Relaxed structures from a DFT study of N on O's site in a stack of amorphous HfO2 between TaN(001) electrodes with 4.8 more O per nm²

They can include metastable forms and reference structures, such as a clean host or a free molecule. Learned potentials proposed many of the starting structures, and made any amorphous part.

A periodic cell (Hf57N66O125Ta65), relaxed in r2SCAN:
313
Lattice="11.2093 0 0 0 11.2093 0 -0.2153 0.2225 28.7962" pbc="T T T"
Ta 10.788 0.136 0.043
Ta 3.663 1.154 0.049
N 5.837 1.348 0.063
Ta 7.885 1.905 0.083
Ta 1.079 2.757 0.123
Ta 5.528 3.63 0.08
Ta 9.741 4.27 0.138
N 5.111 5.755 0.128
Ta 7.259 6.275 0.091
Ta 1.993 9.765 0.088
N 4.152 10.186 0.113
N 8.37 10.812 0.104
N 3.291 3.256 0.169
N 0.618 4.883 0.226
N 6.868 8.348 0.203
N 11.056 9.219 0.184
N 9.348 6.599 0.269
N 2.352 7.638 0.251
N 2.883 5.436 1.541
N 0.241 7.057 2.042
N 6.228 10.397 2.014
Ta 1.628 0.551 2.07
N 3.718 1.289 2.142
Ta 10.283 2.38 2.086
Ta 7.643 3.941 2.05
N 4.586 7.997 2.098
N 8.986 8.784 2.097
N 10.592 0.135 2.335
Ta 5.91 1.365 2.32
N 8.128 1.773 2.262
Ta 3.208 3.484 2.309
N 5.446 3.586 2.295
N 7.079 6.074 2.274
Ta 6.826 8.307 2.344
N 2.068 9.539 2.266
Ta 4.101 10.268 2.269
Ta 8.325 10.796 2.276
N 1.181 2.782 2.394
N 9.827 4.51 2.432
Ta 0.88 5.017 2.355
Ta 4.87 5.76 2.372
Ta 9.242 6.667 2.391
Ta 2.449 7.346 2.365
Ta 11.145 9.189 2.384
N 1.636 0.657 4.279
Ta 3.763 0.918 4.26
N 10.109 2.227 4.302
N 7.539 4.016 4.327
Ta 0.33 7.137 4.312
Ta 4.562 7.813 4.325
Ta 6.351 10.632 4.346
Ta 7.91 1.812 4.42
Ta 7.277 6.288 4.42
Ta 8.788 8.679 4.402
Ta 1.851 9.713 4.447
N 8.586 10.898 4.407
N 3.197 3.103 4.515
Ta 5.282 3.734 4.484
Ta 2.879 5.367 4.515
N 4.138 10.011 4.533
Ta 10.739 0.163 4.599
N 5.756 1.583 4.59
Ta 1.052 2.73 4.625
N 0.674 4.954 4.577
N 9.47 6.564 4.59
N 2.435 7.595 4.619
N 6.616 8.443 4.627
N 10.9 9.189 4.628
Ta 9.742 4.405 4.675
N 5.1 5.823 4.688
N 3.564 0.984 6.494
N 6.263 10.636 6.528
Ta 1.433 0.722 6.583
N 7.933 1.814 6.587
Ta 10.128 2.46 6.601
N 5.599 3.735 6.644
Ta 7.774 4.031 6.588
N 4.483 7.962 6.592
N 2.015 9.789 6.605
Ta 8.401 10.814 6.575
Ta 3.41 3.158 6.726
Ta 0.64 4.787 6.724
N 2.8 5.384 6.74
N 7.188 6.236 6.654
N 0.301 7.059 6.656
N 8.834 8.798 6.652
Ta 5.659 1.55 6.801
Ta 9.349 6.82 6.759
Ta 11.074 9.281 6.835
N 10.475 0.254 6.868
N 1.144 2.791 6.935
Ta 2.378 7.641 6.861
Ta 6.583 8.419 6.852
Ta 4.179 10.134 6.86
N 9.789 4.654 7.028
Ta 4.994 5.813 6.976
N 1.592 0.587 8.722
Ta 8.059 2.164 8.733
N 10.136 2.377 8.714
N 8.383 10.87 8.696
Ta 3.79 1.018 8.824
N 7.63 4.165 8.786
Ta 6.313 10.383 8.786
N 3.121 3.095 8.861
Ta 5.291 3.694 8.883
N 0.685 5.056 8.872
Ta 7.19 6.213 8.889
N 9.302 6.826 8.876
Ta 4.586 7.88 8.937
Ta 1.973 9.602 8.88
N 5.978 1.501 8.978
Ta 2.868 5.242 8.981
Ta 0.365 7.286 8.956
N 2.509 7.403 9.029
Ta 10.379 11.197 9.037
N 6.864 8.338 9.06
N 10.889 9.242 9.057
N 4.112 10.02 9.092
Ta 9.873 4.516 9.326
N 5 5.786 9.275
Ta 0.902 2.473 9.431
Ta 8.79 8.785 9.695
O 11.105 0.954 10.597
O 7.991 2.269 10.75
O 10.939 3.53 10.844
O 6.207 10.582 10.792
O 4.05 0.89 10.928
O 5.175 3.555 10.882
O 2.692 4.987 10.944
O 7.162 5.92 10.886
O 9.342 10.33 10.914
O 0.668 7.169 11.019
O 2.193 9.692 10.975
O 1.866 2.265 11.126
O 9.737 5.475 11.063
O 4.67 7.897 11.075
Hf 6.068 1.382 11.263
Hf 5.249 5.914 11.524
O 8.466 8.113 11.46
Hf 4.241 9.955 11.571
Hf 0.67 5.247 11.906
Hf 3.428 3.106 12.189
Hf 0.808 0.919 12.387
Hf 8.855 2.638 12.543
Hf 8.606 6.285 12.508
Hf 1.313 8.537 12.485
O 0.16 10.222 12.67
O 7.519 1.154 12.836
Hf 9.324 9.617 12.767
O 5.172 2.318 13.005
O 7.88 4.338 12.997
O 4.315 4.887 13.048
O 6.461 6.608 13.089
O 5.265 10.854 13.066
O 1.833 4.065 13.203
O 10.303 7.897 13.189
O 2.537 1.353 13.343
O 10.578 1.901 13.334
O 3.15 9.125 13.277
O 1.588 6.6 13.367
O 10.505 5.35 13.481
O 7.657 8.932 14.103
Hf 5.989 1 14.225
O 9.336 10.903 14.37
Hf 2.959 5.213 14.53
O 4.23 6.935 14.647
O 8.543 2.65 14.709
O 8.473 6.299 14.822
Hf 11.059 6.781 14.832
Hf 6.2 7.57 14.768
O 1.098 8.663 14.81
Hf 7.464 4.35 15.024
O 0.651 0.428 15.194
O 3.283 3.224 15.167
Hf 2.501 1.255 15.342
Hf 3.161 8.477 15.329
Hf 9.992 1.435 15.441
O 4.408 0.707 15.525
O 5.08 9.22 15.572
O 7 0.229 15.847
Hf 8.351 9.802 15.798
O 6.118 3.121 15.917
O 1.677 6.354 15.856
O 9.946 8.358 15.902
O 6.375 6 16.118
O -0.101 2.892 16.265
Hf 0.382 9.847 16.256
O 2.559 10.255 16.51
O 10.531 5.773 16.74
O 3.747 5.164 16.77
O 7.133 8.198 16.849
O 9.865 10.857 16.808
O 8.416 4.377 16.874
Hf 8.631 6.524 16.91
Hf 5.346 10.736 16.933
Hf 4.293 3.242 16.98
O 2.64 1.989 17.241
O 3.568 7.675 17.294
O 8.968 1.815 17.459
N 7.148 9.569 17.526
Hf 10.391 3.926 17.72
O 5.372 1.583 17.814
Hf 2.11 6.248 17.878
Hf 5.242 6.41 17.896
O 0.869 8.787 17.915
Hf 7.217 2.724 18.027
O 0.783 0.378 18.128
O 1.26 4.339 18.395
O 5.723 4.261 18.417
O 9.431 7.612 18.404
Hf 10.04 0.437 18.743
O 7.38 6.273 18.685
Hf 2.325 10.221 18.741
O 4.493 10.554 18.779
Hf 1.704 2.267 18.979
O 10.88 2.402 19.136
O 3.64 3.054 19.241
O 3.715 5.896 19.191
O 5.617 7.971 19.251
Hf 7.653 8.404 19.255
O 8.466 3.639 19.355
O 9.28 9.875 19.462
O 0.964 6.773 19.554
Hf 10.857 8.378 19.645
O 6.849 1.39 19.66
Hf 4.734 1.271 19.816
O 2.697 0.75 19.936
O 0.719 10.046 20.126
O 2.93 8.951 20.188
O 10.328 4.938 20.263
Hf 4.543 4.476 20.396
Hf 8.232 5.359 20.415
O 9.215 1.141 20.462
O 8.573 7.329 20.827
Hf 4.826 9.029 20.864
Hf 10.049 2.893 21.015
O 7.048 9.396 21.039
Hf 1.111 5.371 21.073
O 6.362 4.914 21.25
Hf 7.53 0.303 21.302
O 1.014 3.157 21.261
O 4.96 2.695 21.442
O 5.322 11.235 21.362
O 3.092 4.97 21.669
O 10.887 8.399 21.773
O 4.789 7.368 21.887
Hf 1.675 9.48 21.913
O 8.605 4.112 22.113
O 1.89 7.182 22.159
O 3.584 9.887 22.441
Hf 8.615 8.55 22.499
O 8.964 10.564 22.455
O 0.851 11.2 22.626
O 7.241 1.663 22.665
O 10.393 1.911 22.701
O 0.102 5.325 22.757
Hf 6.35 3.482 22.855
Hf 3.705 6.379 23.185
O 9.352 6.828 23.235
Hf 4.463 0.263 23.329
Hf 1.066 2.311 23.32
Hf 0.263 7.332 23.565
Hf 10.407 11.006 23.798
O 2.836 1.333 23.909
O 4.833 4.692 23.861
Hf 9.458 4.814 23.852
O 6.266 10.811 23.995
O 7.359 8.324 24.077
O 1.43 9.007 24.061
O 5.307 2.109 24.315
O 2.135 3.773 24.334
O 9.99 8.978 24.263
O 7.61 3.366 24.556
O 2.107 6.577 24.63
O 4.518 7.902 24.55
O 10.805 3.492 24.654
O 9.073 0.935 24.822
O 7.969 5.694 24.843
O 0.519 1.071 25.002
O 3.814 10.399 25.039
Hf 7.138 1.29 25.054
O 10.641 6.176 25.128
Hf 6.033 9.288 25.331
Hf 3.939 3.409 25.377
Hf 8.81 7.489 25.433
Hf 2.826 8.38 25.526
Hf 0.986 4.853 25.712
Hf 2.297 0.369 25.787
Hf 10.09 2.211 26.308
Hf 7.42 4.458 26.395
O 7.862 9.04 26.511
O 6.311 11.181 26.522
O 2.886 4.713 26.569
O 3.428 1.721 26.664
O 5.428 3.841 26.744
O 7.855 2.219 26.792
O 9.443 4.311 26.797
O 1.937 9.836 26.801
O 0.678 3.164 26.901
O 7.258 6.487 26.944
O 10.338 0.308 26.97
O 1.043 6.525 27.077
O 3.53 7.221 27.064
O 10.024 7.994 27.053
O 5.111 9.078 27.116
Ta 2.634 5.84 28.268
Ta 8.709 8.977 28.347
Ta 6.022 10.574 28.378
N 1.403 0.914 28.536
N 9.863 2.386 28.644
N 7.39 4.319 28.615
Ta -0.02 7.306 28.585
Ta 4.371 8.087 28.708

A periodic cell (Hf57N66O125Ta65), relaxed in r2SCAN:
313
Lattice="11.2093 0 0 0 11.2093 0 -0.2153 0.2225 28.7962" pbc="T T T"
Ta 10.755 0.139 0.017
Ta 3.625 1.129 0.046
Ta 7.099 6.267 0.031
N 5.816 1.322 0.065
Ta 7.871 1.905 0.079
Ta 1.041 2.773 0.12
Ta 5.505 3.583 0.081
Ta 9.703 4.27 0.138
Ta 1.949 9.754 0.08
N 4.133 10.16 0.127
N 8.334 10.792 0.105
N 3.257 3.232 0.182
N 0.576 4.883 0.234
N 5.019 5.722 0.176
N 9.251 6.584 0.236
N 6.812 8.357 0.201
N 11.016 9.225 0.181
N 2.321 7.621 0.254
N 2.835 5.417 1.555
N 0.189 7.047 2.019
N 6.186 10.393 2.05
Ta 1.605 0.515 2.087
N 3.699 1.264 2.147
Ta 10.255 2.363 2.091
Ta 7.59 3.912 2.069
N 4.548 7.982 2.109
N 8.952 8.755 2.085
N 10.571 0.108 2.336
Ta 5.892 1.341 2.329
N 8.104 1.748 2.271
Ta 3.171 3.461 2.311
N 5.397 3.568 2.316
N 7.038 6.082 2.255
N 2.024 9.514 2.286
Ta 4.053 10.239 2.27
Ta 8.298 10.776 2.261
N 1.151 2.756 2.395
N 9.779 4.481 2.434
Ta 0.831 5.001 2.361
Ta 4.827 5.742 2.391
Ta 9.197 6.639 2.38
Ta 2.407 7.335 2.362
Ta 6.784 8.324 2.357
Ta 11.117 9.175 2.367
N 1.594 0.62 4.306
Ta 3.732 0.894 4.275
N 10.093 2.204 4.306
N 7.505 3.991 4.333
Ta 0.336 7.061 4.289
Ta 4.528 7.778 4.342
Ta 7.905 1.785 4.44
Ta 7.265 6.248 4.438
Ta 8.75 8.617 4.39
Ta 6.33 10.616 4.365
N 8.554 10.843 4.406
N 3.167 3.079 4.525
Ta 5.25 3.71 4.513
Ta 2.861 5.341 4.534
Ta 1.835 9.69 4.482
N 4.119 9.985 4.539
Ta 10.685 0.115 4.618
N 5.738 1.563 4.587
Ta 1.022 2.685 4.638
N 0.651 4.897 4.588
N 9.472 6.53 4.565
N 2.414 7.57 4.633
N 6.581 8.414 4.629
N 10.883 9.113 4.558
Ta 9.707 4.384 4.679
N 5.082 5.796 4.698
N 3.538 0.952 6.503
N 6.291 10.603 6.547
Ta 1.397 0.687 6.611
N 7.913 1.798 6.617
Ta 10.116 2.419 6.618
Ta 7.761 4.007 6.584
N 0.258 7.045 6.643
N 4.454 7.929 6.604
N 8.809 8.757 6.629
N 2.001 9.763 6.643
Ta 8.451 10.81 6.599
Ta 3.391 3.117 6.736
N 5.583 3.688 6.669
Ta 0.623 4.754 6.726
N 7.165 6.195 6.659
Ta 9.324 6.761 6.728
Ta 11.026 9.289 6.718
Ta 5.644 1.5 6.799
N 2.783 5.343 6.752
Ta 4.191 10.108 6.839
N 10.482 0.24 6.939
N 1.132 2.762 6.935
Ta 2.326 7.607 6.871
Ta 6.566 8.385 6.858
N 9.778 4.606 7.039
Ta 4.988 5.786 6.982
N 10.152 2.343 8.743
N 8.39 10.845 8.715
N 1.567 0.524 8.751
Ta 3.789 0.963 8.828
Ta 8.065 2.113 8.77
N 7.626 4.112 8.781
N 0.671 5.084 8.838
Ta 6.316 10.358 8.804
N 3.096 3.049 8.867
Ta 5.266 3.645 8.908
Ta 7.186 6.169 8.899
N 9.303 6.799 8.86
Ta 4.594 7.842 8.941
Ta 1.985 9.544 8.901
N 5.971 1.459 8.967
Ta 2.859 5.218 9.008
Ta 0.391 7.251 8.98
N 2.535 7.359 9.036
N 10.902 9.226 8.956
N 6.884 8.307 9.057
N 4.118 9.973 9.057
Ta 10.385 11.179 9.169
Ta 9.903 4.492 9.347
N 4.999 5.742 9.286
Ta 0.947 2.409 9.486
Ta 8.803 8.726 9.699
O 11.115 0.945 10.681
O 7.974 2.211 10.759
O 11.025 3.538 10.814
O 6.224 10.543 10.79
O 4.045 0.805 10.899
O 5.157 3.466 10.868
O 2.649 4.941 10.931
O 7.187 5.889 10.877
O 2.208 9.615 10.949
O 9.435 10.279 10.9
O 0.667 7.156 11.007
O 9.74 5.427 11.069
O 4.686 7.888 11.059
O 1.898 2.209 11.175
Hf 6.043 1.351 11.324
O 8.497 8.085 11.454
Hf 5.299 5.967 11.575
Hf 4.247 9.95 11.579
Hf 0.675 5.238 11.958
Hf 3.425 3.12 12.267
Hf 0.835 0.914 12.518
Hf 8.622 6.264 12.546
Hf 1.352 8.512 12.522
Hf 8.804 2.614 12.592
O 0.222 10.208 12.691
Hf 9.354 9.594 12.832
O 7.489 1.148 12.874
O 5.187 2.352 13.004
O 7.846 4.335 12.989
O 4.329 4.922 13.026
O 5.245 10.917 13.031
O 6.505 6.671 13.073
O 1.846 4.071 13.241
O 10.36 7.892 13.183
O 10.562 1.935 13.329
O 1.627 6.578 13.345
O 3.197 9.173 13.258
O 2.594 1.364 13.398
O 10.497 5.355 13.489
O 7.737 8.963 14.113
Hf 5.914 1.021 14.297
O 9.424 10.864 14.396
Hf 3.004 5.253 14.577
O 8.557 2.667 14.71
O 4.268 7.005 14.665
O 8.447 6.277 14.798
Hf 6.331 7.606 14.829
O 1.23 8.592 14.814
Hf 11.097 6.775 14.869
Hf 7.432 4.348 15.032
O 0.68 0.435 15.091
O 3.335 3.238 15.163
Hf 2.529 1.23 15.418
Hf 9.992 1.422 15.424
Hf 3.334 8.625 15.357
O 4.441 0.71 15.639
O 7.104 0.219 15.685
O 5.23 9.27 15.691
O 6.114 3.069 15.884
O 1.63 6.184 15.861
O 10.069 8.379 15.851
Hf 8.353 9.839 15.953
O 6.308 5.915 16.082
O -0.047 2.862 16.222
Hf 0.413 9.823 16.177
O 2.511 10.332 16.483
O 7.392 8.111 16.64
O 10.528 5.756 16.718
O 3.761 5.169 16.774
O 9.952 10.888 16.79
O 8.399 4.37 16.86
Hf 8.624 6.515 16.916
Hf 4.324 3.244 16.975
Hf 5.623 10.799 17.139
O 3.523 7.695 17.246
O 2.66 2.021 17.275
O 8.993 1.89 17.432
Hf 10.395 3.897 17.641
O 5.449 1.62 17.864
Hf 2.136 6.233 17.855
Hf 5.281 6.433 17.865
O 0.877 8.86 17.904
N 7.398 10.326 17.94
Hf 7.244 2.792 18.088
O 0.774 0.46 18.203
O 9.467 7.678 18.349
O 1.254 4.347 18.413
O 5.743 4.299 18.393
O 7.371 6.317 18.649
Hf 9.978 0.456 18.719
Hf 2.325 10.286 18.741
O 4.462 10.648 18.822
Hf 1.68 2.295 19.011
O 10.855 2.448 19.139
O 5.656 8.115 19.103
Hf 7.7 8.632 19.052
O 3.658 3.096 19.242
O 3.77 5.946 19.178
O 8.545 3.748 19.342
O 1.022 6.784 19.532
Hf 10.901 8.398 19.614
O 9.455 9.881 19.588
Hf 4.712 1.337 19.836
O 6.778 1.747 19.853
O 2.679 0.814 20.005
O 0.806 10.042 20.149
O 2.988 8.983 20.163
O 9.154 1.217 20.417
Hf 4.552 4.512 20.382
O 10.337 5.031 20.36
Hf 8.234 5.471 20.396
O 8.588 7.422 20.739
Hf 4.89 9.071 20.792
Hf 10.028 2.969 20.983
O 7.088 9.479 20.989
Hf 1.117 5.402 21.055
O 1.022 3.203 21.245
O 6.369 4.941 21.229
Hf 7.498 0.386 21.273
O 5.342 11.293 21.351
O 4.87 2.753 21.54
O 3.111 5.026 21.662
O 4.845 7.406 21.833
O 10.924 8.439 21.771
Hf 1.75 9.509 21.885
O 8.592 4.176 22.126
O 1.944 7.243 22.135
Hf 8.677 8.634 22.363
O 3.652 9.913 22.424
O 8.952 10.656 22.425
O 0.914 11.251 22.634
O 7.231 1.693 22.726
O 10.416 1.934 22.66
Hf 6.338 3.52 22.825
O 0.17 5.373 22.791
Hf 3.75 6.428 23.139
O 9.383 6.903 23.193
Hf 4.486 0.303 23.304
Hf 1.102 2.338 23.265
Hf 0.339 7.382 23.522
Hf 10.409 11.13 23.715
Hf 9.454 4.914 23.844
O 2.861 1.375 23.904
O 4.842 4.732 23.881
O 7.45 8.436 24.013
O 6.268 10.846 24.006
O 1.524 9.026 24.06
O 10.085 9.085 24.222
O 2.142 3.782 24.329
O 5.309 2.142 24.355
O 4.583 7.935 24.534
O 7.584 3.488 24.558
O 10.77 3.569 24.648
O 2.179 6.601 24.622
O 9.084 1.028 24.807
O 0.518 1.147 24.984
Hf 7.14 1.341 25.031
O 8.108 5.842 25.01
O 3.818 10.428 25.018
O 10.709 6.275 25.103
Hf 8.976 7.67 25.316
Hf 6.072 9.279 25.284
Hf 3.942 3.421 25.36
Hf 2.888 8.424 25.511
Hf 2.287 0.379 25.736
Hf 1.004 4.899 25.661
Hf 10.085 2.269 26.286
Hf 7.388 4.503 26.399
O 7.848 8.958 26.532
O 6.355 11.18 26.512
O 2.88 4.717 26.585
O 3.387 1.707 26.68
O 7.835 2.255 26.788
O 5.402 3.808 26.778
O 9.413 4.34 26.842
O 1.939 9.86 26.801
O 0.657 3.217 26.905
O 10.329 0.35 26.954
O 6.788 6.407 26.969
O 1.048 6.501 27.09
O 3.534 7.232 27.081
O 10.045 8.008 27.062
O 5.081 9.117 27.078
Ta 2.631 5.827 28.269
Ta 6.007 10.595 28.332
Ta 8.698 8.917 28.369
N 1.362 0.923 28.574
N 9.833 2.393 28.649
N 7.36 4.327 28.636
Ta -0.025 7.278 28.591
Ta 4.366 8.118 28.688

A periodic cell (Hf57N66O125Ta65), relaxed in HSE06:
313
Lattice="11.2093 0 0 0 11.2093 0 -0.2153 0.2225 28.7962" pbc="T T T"
Ta 10.748 0.161 0.028
Ta 7.085 6.246 0.045
Ta 3.615 1.127 0.079
N 5.822 1.334 0.1
Ta 7.879 1.913 0.111
Ta 1.032 2.752 0.137
Ta 5.511 3.603 0.118
Ta 1.955 9.753 0.099
N 8.33 10.798 0.128
N 3.261 3.208 0.204
Ta 9.729 4.259 0.159
N 5.014 5.714 0.183
N 9.235 6.553 0.246
N 6.815 8.338 0.221
N 11.043 9.245 0.179
N 4.137 10.163 0.152
N 0.566 4.861 0.255
N 2.324 7.621 0.269
N 2.834 5.406 1.558
N 0.176 7.035 2.023
N 8.963 8.74 2.048
Ta 1.627 0.493 2.106
Ta 10.262 2.353 2.107
Ta 7.525 3.89 2.091
N 4.55 7.971 2.139
N 6.178 10.392 2.084
N 3.719 1.242 2.169
Ta 8.313 10.755 2.248
N 10.587 0.091 2.336
N 8.107 1.74 2.28
Ta 3.165 3.454 2.306
N 5.368 3.545 2.343
N 7.026 6.107 2.281
N 1.996 9.494 2.31
Ta 4.022 10.222 2.295
Ta 5.912 1.315 2.356
N 1.15 2.749 2.399
N 9.738 4.467 2.421
Ta 0.827 4.998 2.367
Ta 4.826 5.738 2.409
Ta 9.178 6.631 2.397
Ta 2.396 7.322 2.366
Ta 6.805 8.371 2.358
Ta 11.107 9.14 2.365
N 1.569 0.602 4.33
Ta 3.705 0.867 4.288
N 10.099 2.211 4.326
N 7.48 3.97 4.343
Ta 0.335 7.041 4.28
Ta 4.504 7.752 4.346
Ta 7.887 1.781 4.435
Ta 8.754 8.622 4.362
Ta 6.329 10.605 4.393
N 8.545 10.852 4.401
N 3.17 3.067 4.501
Ta 5.229 3.715 4.534
Ta 2.855 5.332 4.54
Ta 7.293 6.187 4.474
N 10.902 9.106 4.525
Ta 1.848 9.686 4.512
N 4.128 9.959 4.541
Ta 10.666 0.106 4.628
N 5.714 1.555 4.574
Ta 1.053 2.673 4.642
N 0.639 4.879 4.583
N 9.476 6.551 4.566
N 2.4 7.563 4.618
N 6.585 8.36 4.6
Ta 9.689 4.398 4.673
N 5.079 5.791 4.694
N 3.536 0.936 6.494
Ta 1.394 0.694 6.62
N 7.929 1.782 6.612
Ta 10.116 2.437 6.598
Ta 7.741 3.993 6.582
N 0.253 7.044 6.635
N 4.439 7.933 6.596
N 8.803 8.732 6.606
N 6.326 10.597 6.562
Ta 8.494 10.793 6.593
Ta 3.377 3.086 6.705
N 5.556 3.676 6.685
Ta 0.61 4.738 6.715
N 7.169 6.186 6.664
Ta 9.341 6.748 6.723
Ta 10.992 9.302 6.671
N 1.987 9.764 6.66
Ta 5.653 1.482 6.768
N 2.777 5.321 6.751
Ta 6.554 8.375 6.84
Ta 4.21 10.113 6.793
N 10.494 0.258 6.925
Ta 2.318 7.598 6.855
N 1.12 2.758 6.952
N 9.758 4.607 7.027
Ta 4.984 5.794 6.978
N 1.582 0.521 8.734
N 10.135 2.329 8.725
N 8.406 10.816 8.701
Ta 3.804 0.962 8.789
Ta 8.053 2.113 8.759
N 3.129 3.063 8.829
N 7.618 4.106 8.779
N 0.672 5.091 8.801
N 9.29 6.798 8.841
Ta 6.322 10.324 8.78
N 5.97 1.451 8.937
Ta 5.268 3.647 8.902
Ta 7.174 6.161 8.886
Ta 4.602 7.831 8.915
N 10.917 9.207 8.917
Ta 1.99 9.51 8.875
Ta 2.86 5.239 8.981
Ta 0.387 7.234 8.961
N 2.533 7.357 9.027
N 6.871 8.279 9.045
N 4.115 9.965 8.998
Ta 10.4 11.161 9.132
Ta 9.895 4.474 9.316
N 5.001 5.737 9.278
Ta 0.938 2.416 9.436
Ta 8.802 8.725 9.668
O 11.118 0.952 10.628
O 7.966 2.19 10.741
O 5.158 3.425 10.841
O 11.055 3.548 10.761
O 6.215 10.534 10.757
O 4.038 0.779 10.862
O 2.628 4.93 10.894
O 7.185 5.891 10.863
O 2.208 9.593 10.918
O 9.468 10.259 10.866
O 9.721 5.387 11.048
O 0.651 7.148 10.983
O 4.684 7.897 11.028
O 1.901 2.211 11.126
Hf 6.021 1.337 11.296
O 8.523 8.085 11.429
Hf 4.235 9.941 11.545
Hf 5.306 6.001 11.566
Hf 0.669 5.24 11.932
Hf 3.411 3.129 12.227
Hf 0.825 0.937 12.467
Hf 8.616 6.257 12.521
Hf 1.348 8.516 12.507
Hf 8.77 2.617 12.586
O 0.237 10.23 12.669
Hf 9.367 9.597 12.811
O 7.459 1.16 12.861
O 5.152 2.329 12.982
O 7.828 4.344 12.99
O 4.32 4.931 12.983
O 5.238 10.902 12.995
O 6.509 6.699 13.05
O 1.848 4.083 13.218
O 10.388 7.923 13.177
O 3.19 9.169 13.235
O 10.537 1.93 13.289
O 1.621 6.584 13.326
O 2.561 1.389 13.378
O 10.487 5.386 13.459
O 7.751 8.965 14.101
Hf 5.888 0.994 14.265
O 9.426 10.866 14.38
Hf 3.007 5.26 14.555
O 4.273 7.008 14.649
O 8.556 2.676 14.696
O 8.433 6.282 14.787
Hf 6.345 7.613 14.82
O 1.237 8.596 14.811
Hf -0.103 6.787 14.853
Hf 7.439 4.356 15.04
O 0.677 0.45 15.099
O 3.331 3.253 15.165
Hf 3.338 8.626 15.347
Hf 2.523 1.254 15.401
Hf 9.994 1.426 15.401
O 4.432 0.719 15.628
O 7.086 0.213 15.663
O 5.233 9.268 15.685
O 1.638 6.182 15.843
O 6.122 3.096 15.906
O 10.077 8.384 15.852
Hf 8.358 9.849 15.939
O 6.314 5.931 16.081
O -0.053 2.864 16.201
Hf 0.42 9.835 16.17
O 2.506 10.332 16.474
O 7.406 8.121 16.625
O 10.525 5.758 16.691
O 3.769 5.174 16.772
O 9.955 10.906 16.774
O 8.403 4.383 16.862
Hf 8.632 6.53 16.913
Hf 4.327 3.249 16.977
Hf 5.631 10.81 17.131
O 3.526 7.691 17.231
O 2.662 2.02 17.267
O 8.993 1.906 17.427
Hf 10.4 3.897 17.619
Hf 2.152 6.218 17.841
O 5.456 1.63 17.862
Hf 5.286 6.442 17.864
O 0.874 8.887 17.907
N 7.406 10.332 17.925
Hf 7.246 2.807 18.091
O 0.768 0.47 18.217
O 1.249 4.342 18.38
O 5.741 4.307 18.406
O 9.472 7.667 18.368
O 7.375 6.33 18.645
Hf 9.968 0.47 18.71
Hf 2.324 10.3 18.746
O 4.464 10.663 18.814
Hf 1.68 2.301 18.998
O 10.853 2.462 19.134
O 5.666 8.125 19.107
Hf 7.71 8.643 19.057
O 3.658 3.099 19.236
O 3.776 5.949 19.171
O 8.546 3.759 19.35
O 1.033 6.777 19.521
Hf 10.921 8.406 19.607
O 9.472 9.883 19.569
Hf 4.713 1.34 19.835
O 6.777 1.747 19.851
O 2.682 0.828 19.993
O 3.001 9.007 20.172
O 0.822 10.038 20.161
O 9.157 1.225 20.418
Hf 4.555 4.514 20.38
O 10.334 5.044 20.382
Hf 8.227 5.476 20.406
O 8.548 7.427 20.763
Hf 4.897 9.078 20.798
Hf 10.034 2.984 20.982
O 7.093 9.505 20.983
Hf 1.116 5.417 21.068
O 6.364 4.942 21.242
Hf 7.496 0.403 21.279
O 1.016 3.223 21.254
O 5.341 11.305 21.363
O 4.869 2.767 21.534
O 3.116 5.046 21.661
O 10.924 8.434 21.77
O 4.849 7.423 21.851
Hf 1.758 9.515 21.897
O 8.596 4.189 22.138
O 1.945 7.252 22.145
Hf 8.684 8.642 22.379
O 3.659 9.92 22.432
O 8.942 10.663 22.433
O 0.904 11.248 22.647
O 7.212 1.698 22.744
O 10.424 1.948 22.666
Hf 6.322 3.522 22.843
O 0.175 5.388 22.806
Hf 3.753 6.439 23.148
O 9.389 6.918 23.216
Hf 4.49 0.296 23.329
Hf 1.107 2.342 23.282
Hf 0.346 7.393 23.533
Hf 10.397 11.155 23.714
O 2.853 1.357 23.906
O 4.832 4.734 23.899
Hf 9.468 4.934 23.852
O 7.467 8.449 24.041
O 1.538 9.024 24.069
O 6.265 10.852 24.055
O 10.093 9.1 24.224
O 5.297 2.145 24.377
O 2.146 3.768 24.369
O 7.562 3.496 24.578
O 2.188 6.607 24.634
O 4.592 7.941 24.562
O 10.769 3.586 24.668
O 9.078 1.046 24.827
O 0.514 1.154 24.988
O 3.81 10.429 25.036
Hf 7.134 1.35 25.058
O 8.139 5.845 25.052
O 10.725 6.288 25.112
Hf 8.992 7.683 25.334
Hf 6.092 9.276 25.326
Hf 3.953 3.437 25.401
Hf 2.897 8.432 25.527
Hf 2.284 0.383 25.742
Hf 1.007 4.905 25.686
Hf 10.089 2.282 26.299
Hf 7.401 4.497 26.424
O 2.88 4.731 26.617
O 7.859 8.935 26.57
O 6.364 11.17 26.557
O 3.379 1.699 26.703
O 7.835 2.264 26.811
O 5.413 3.813 26.808
O 1.946 9.872 26.82
O 0.662 3.211 26.923
O 9.424 4.335 26.873
O 10.335 0.366 26.975
O 6.779 6.391 26.999
O 1.043 6.484 27.127
O 3.533 7.25 27.108
O 10.054 8.001 27.086
O 5.092 9.12 27.115
Ta 2.634 5.85 28.286
Ta 8.747 8.881 28.412
Ta 6.008 10.572 28.361
N 1.358 0.909 28.614
Ta -0.035 7.282 28.631
N 9.835 2.401 28.668
N 7.38 4.327 28.668
Ta 4.367 8.114 28.726
